Relaxed point defects in Ni8Pd3As4 (Fm-3m)

Each is one defect in a periodic cell, named by the atoms that it adds and removes. Nearby atoms may have rearranged, and its site needn't be the most stable one. Unless it was free, the lattice is the bulk crystal's, which may come from another functional.

One interstitial Cu atom (As32CuNi64Pd24), relaxed in r2SCAN with the lattice free:
121
Lattice="0 0 -11.4358 11.4358 0 0 0 -11.4358 0" pbc="T T T"
As 8.578 -8.578 -11.431
Pd 3.224 -11.312 -11.317
Pd 2.497 -5.843 -11.317
Pd 11.313 -3.223 -11.317
Pd 5.844 -2.496 -11.317
Ni 1.254 -10.059 -10.065
Ni 10.083 -10.082 -10.088
Ni 4.467 -7.096 -10.065
Ni 7.073 -7.073 -10.088
Ni 7.097 -4.467 -10.065
Ni 4.4 -4.399 -10.061
Ni 1.321 -1.32 -10.061
Ni 10.06 -1.253 -10.065
Ni 3.782 -9.496 -9.502
Ni 7.638 -9.518 -9.524
Ni 1.939 -7.659 -9.502
Ni 9.519 -7.637 -9.524
Ni 1.927 -3.793 -9.545
Ni 9.497 -3.781 -9.502
Ni 3.794 -1.926 -9.545
Ni 7.66 -1.938 -9.502
Pd 5.726 -11.43 -9.147
Pd 11.431 -5.725 -9.147
As 2.86 -11.432 -8.583
As 8.578 -11.425 -8.583
As 5.731 -8.578 -8.583
As 11.426 -8.578 -8.583
As 2.86 -5.723 -8.583
As 8.578 -5.73 -8.583
As 5.724 -2.86 -8.583
As 11.432 -2.86 -8.583
Pd 11.431 -11.43 -8.019
Pd 5.726 -5.725 -8.019
Ni 1.939 -9.496 -7.665
Ni 3.782 -7.659 -7.665
Ni 7.66 -3.781 -7.665
Ni 9.497 -1.938 -7.665
Ni 9.519 -9.518 -7.643
Ni 7.638 -7.637 -7.643
Ni 3.794 -3.793 -7.621
Ni 1.927 -1.926 -7.621
Ni 4.467 -10.059 -7.101
Ni 7.073 -10.082 -7.078
Ni 1.254 -7.096 -7.101
Ni 10.083 -7.073 -7.078
Ni 10.06 -4.467 -7.101
Ni 1.321 -4.399 -7.106
Ni 4.4 -1.32 -7.106
Ni 7.097 -1.253 -7.101
Pd 2.497 -11.312 -5.849
Pd 3.224 -5.843 -5.849
Pd 5.844 -3.223 -5.849
Pd 11.313 -2.496 -5.849
Pd 9.142 -11.43 -5.73
Pd 11.431 -9.141 -5.73
As 2.86 -8.578 -5.729
As 8.578 -8.578 -5.736
Pd 5.726 -8.014 -5.73
As 0 -5.72 -5.725
Pd 8.015 -5.725 -5.73
As 2.86 -2.86 -5.7
As 8.578 -2.86 -5.729
As 5.72 0 -5.725
As 5.6 -5.6 -5.605
As 0.121 -0.12 -5.605
Ni 7.097 -10.059 -4.472
Ni 10.06 -7.096 -4.472
Ni 4.4 -10.055 -4.405
Ni 1.321 -7.1 -4.405
Ni 10.056 -4.399 -4.405
Ni 7.101 -1.32 -4.405
Ni 1.392 -4.328 -4.333
Ni 4.329 -1.392 -4.333
Ni 4.158 -4.157 -4.163
Ni 1.563 -1.562 -4.163
Ni 1.927 -9.54 -3.798
Ni 9.497 -9.496 -3.786
Ni 7.66 -7.659 -3.786
Ni 3.794 -7.616 -3.798
Ni 7.616 -3.793 -3.798
Ni 9.54 -1.926 -3.798
Pd 11.313 -11.312 -3.229
Pd 5.844 -5.843 -3.229
As 8.578 -11.432 -2.865
As 5.724 -8.578 -2.865
As 11.432 -8.578 -2.865
As 2.86 -5.695 -2.865
As 8.578 -5.723 -2.865
As 0.025 -2.86 -2.865
Cu 2.86 -2.86 -2.865
As 5.696 -2.86 -2.865
As 2.86 -0.024 -2.865
Pd 5.844 -11.312 -2.502
Pd 11.313 -5.843 -2.502
Ni 3.794 -9.54 -1.932
Ni 7.66 -9.496 -1.944
Ni 9.497 -7.659 -1.944
Ni 1.927 -7.616 -1.932
Ni 9.54 -3.793 -1.932
Ni 7.616 -1.926 -1.932
Ni 1.563 -4.157 -1.568
Ni 4.158 -1.562 -1.568
Ni 4.329 -4.328 -1.397
Ni 1.392 -1.392 -1.397
Ni 1.321 -10.055 -1.325
Ni 10.06 -10.059 -1.258
Ni 4.4 -7.1 -1.325
Ni 7.097 -7.096 -1.258
Ni 7.101 -4.399 -1.325
Ni 10.056 -1.32 -1.325
As 0.121 -5.6 -0.125
As 5.6 -0.12 -0.125
Pd 8.015 -11.43 0
Pd 5.726 -9.141 0
As 2.86 -8.578 -0.001
Pd 11.431 -8.014 0
As 5.72 -5.72 -0.005
Pd 9.142 -5.725 0
As 2.86 -2.86 -0.03
As 8.578 -2.86 -0.001
As 0 0 -0.005
